Relaxed structures: P-3m1 TiTe2(0001) on Fm-3m Cu(111)

4 cells of TiTe2(0001) on 9 of Cu(111), with [2-1-10] along [10-1]; the film is strained by +0.1% and +0.1% in the plane and +0.1% along its normal. The learned potential PET-MAD placed the film on the substrate, for up to three pairs of terminations. DFT then relaxed up to 6 Å on each side of the interface, with the rest of the substrate held and the rest of the film rigid, and the same atoms of each slab alone.

The interface (54 Cu, 16 Te and 8 Ti atoms), relaxed in r2SCAN+rVV10:
78
Lattice="7.5718 0 0 -3.7859 6.5574 0 0 0 35.84" pbc="T T F"
Cu 1.262 0.724 6.645
Cu 3.786 0.724 6.645
Cu 6.31 0.724 6.645
Cu 0.001 2.909 6.645
Cu 2.524 2.909 6.645
Cu 5.048 2.909 6.645
Cu -1.261 5.095 6.645
Cu 1.262 5.095 6.645
Cu 3.786 5.095 6.645
Cu 0 1.452 8.672
Cu 2.524 1.452 8.672
Cu 5.048 1.452 8.672
Cu -1.262 3.638 8.672
Cu 1.262 3.638 8.672
Cu 3.786 3.638 8.672
Cu -2.524 5.824 8.672
Cu 0 5.824 8.672
Cu 2.524 5.824 8.672
Cu 0.005 0.002 10.705
Cu 2.529 0.002 10.705
Cu 5.053 0.002 10.705
Cu -1.257 2.188 10.705
Cu 1.267 2.188 10.705
Cu 3.791 2.188 10.705
Cu -2.519 4.374 10.705
Cu 0.005 4.374 10.705
Cu 2.529 4.374 10.705
Cu 1.274 0.733 12.747
Cu 6.315 0.732 12.748
Cu 3.794 5.096 12.748
Cu 3.795 0.735 12.76
Cu 0.009 2.916 12.758
Cu 2.536 2.913 12.76
Cu 5.052 2.913 12.76
Cu -1.253 5.102 12.758
Cu 1.271 5.101 12.758
Cu 0.006 1.456 14.788
Cu 2.526 1.457 14.824
Cu 5.06 1.458 14.825
Cu -1.261 3.646 14.807
Cu 1.274 3.644 14.806
Cu 3.794 3.654 14.825
Cu -2.523 5.837 14.788
Cu 0.006 5.838 14.807
Cu 2.536 5.836 14.789
Cu 0.003 0.006 16.829
Cu -1.245 2.192 16.843
Cu 1.254 2.191 16.842
Cu 3.79 2.191 16.838
Cu -2.513 4.389 16.846
Cu 0.006 4.376 16.812
Cu 2.522 4.388 16.842
Cu -1.264 6.551 16.846
Cu 1.272 6.552 16.843
Te 0.004 2.176 19.272
Te -1.895 5.465 19.274
Te 1.903 5.465 19.271
Te 3.79 2.183 19.36
Ti -1.875 3.281 21.023
Ti 1.889 3.281 21.023
Ti 0.006 6.54 21.022
Ti -3.783 6.555 21.022
Te 1.895 1.09 22.671
Te 5.685 1.089 22.672
Te 0.003 4.37 22.687
Te 3.789 4.371 22.671
Te 0.018 2.174 25.896
Te 3.804 2.174 25.896
Te -1.875 5.452 25.896
Te 1.911 5.452 25.896
Ti -1.878 3.255 27.601
Ti 1.908 3.255 27.601
Ti -3.771 6.533 27.601
Ti 0.015 6.533 27.601
Te 1.912 1.078 29.316
Te 5.698 1.078 29.316
Te 0.019 4.356 29.316
Te 3.805 4.356 29.316

The strained slab of P-3m1 TiTe2(0001) alone (16 Te and 8 Ti atoms), relaxed in r2SCAN+rVV10:
24
Lattice="7.5718 0 0 -3.7859 6.5574 0 0 0 23.04" pbc="T T F"
Te 0 2.183 6.489
Te 3.787 2.182 6.489
Te -1.893 5.462 6.489
Te 1.893 5.461 6.489
Ti 1.893 3.277 8.199
Ti 5.68 3.273 8.199
Ti -3.782 6.553 8.199
Ti 0.002 6.555 8.199
Te 1.897 1.087 9.888
Te 5.683 1.088 9.888
Te 0.005 4.366 9.888
Te 3.79 4.367 9.888
Te 0.015 2.187 13.094
Te 3.801 2.187 13.094
Te -1.878 5.466 13.094
Te 1.908 5.466 13.094
Ti -1.881 3.268 14.8
Ti 1.904 3.268 14.8
Ti -3.775 6.547 14.8
Ti 0.011 6.547 14.8
Te 1.909 1.091 16.515
Te 5.695 1.091 16.515
Te 0.016 4.37 16.515
Te 3.802 4.37 16.515
